Relaxed point defects in Gd3Y5O12 (P1)

Each is one defect in a periodic cell, named by the atoms that it adds and removes. Nearby atoms may have rearranged, and its site needn't be the most stable one. Unless it was free, the lattice is the bulk crystal's, which may come from another functional.

One interstitial Ca atom (CaGd12O48Y20, net moment 28 μB), relaxed in r2SCAN with the lattice free:
81
Lattice="6.1924 8.7457 0.0051 -6.1705 4.3706 7.6022 6.1818 -4.3541 7.5926" pbc="T T T"
O 2.62 3.416 1.486
O 5.346 7.513 1.816
O 1.269 0.819 1.883
Gd 0.404 2.984 1.919
O 5.495 4.349 3.274
O 2.783 6.496 3.261
O -0.851 1.842 3.522
Y 3.291 4.226 3.542
Y 6.366 8.536 3.55
O 7.45 6.541 3.653
O 3.814 2.027 3.762
O 0.935 4.2 3.956
Gd 6.176 5.453 5.219
O 3.848 -1.422 5.315
O 1.275 0.819 5.285
O 0.775 7.264 5.343
Y 0.086 2.617 5.449
Y 3.106 7.231 5.434
O 5.315 7.642 5.397
O 5.857 0.737 5.491
O -2.036 3.487 5.547
Ca -0.541 5.399 5.497
O 2.796 9.504 5.5
O 7.092 3.394 5.578
O 3.92 5.047 5.571
Gd 3.517 0.815 5.675
Gd 0.415 9.556 5.675
O 0.82 4.29 7.014
O 10.15 4.252 7.012
O 7.225 6.197 7.129
O -1.87 6.254 7.094
Y 6.594 8.411 7.123
Y 6.42 2.04 7.254
Y -2.877 2.146 7.323
O 4.141 2.361 7.264
Y 9.502 6.411 7.348
O 1.047 11.066 7.25
O -0.567 1.707 7.406
O 8.689 1.731 7.405
O 2.6 6.655 7.548
O 5.578 -2.054 7.593
Gd -6.062 4.374 7.63
Gd 3.111 4.367 7.591
O 2.616 -0.161 7.7
O -0.523 8.69 7.663
Y 0.398 6.696 7.831
Y 9.358 3.322 8.923
O 5.775 0.75 9.042
Y 0.009 3.28 8.982
O 7 3.444 8.993
O 2.746 9.519 9.028
O -2.285 3.383 9.137
O 5.715 7.772 9.071
Y -2.702 5.583 9.167
Y 6.6 5.648 9.23
Gd 3.503 1.215 9.284
Gd 0.482 9.92 9.272
O 2.246 3.121 9.426
O 4.388 5.137 9.378
O 8.976 5.538 9.406
O -0.354 5.449 9.482
Gd 3.432 7.367 9.538
Gd 6.695 2.066 10.662
O 2.432 -0.053 10.888
Gd -2.668 1.927 10.878
O -0.326 2.105 10.869
Y 6.338 8.6 11.079
Y 3.303 4.193 11.182
O 2.259 6.173 11.155
O 4.453 2.133 11.334
O 6.947 6.382 11.341
Y 3.109 -2.178 11.37
Y 0.031 6.601 11.359
O 4.094 8.503 11.465
Gd 2.776 1.029 12.948
O 4.349 5.289 12.874
Y -0.052 2.875 13.023
O 2.195 3.243 13
Y 3.126 7.211 13.048
O 0.614 0.674 13.093
Y 3.506 4.095 14.689
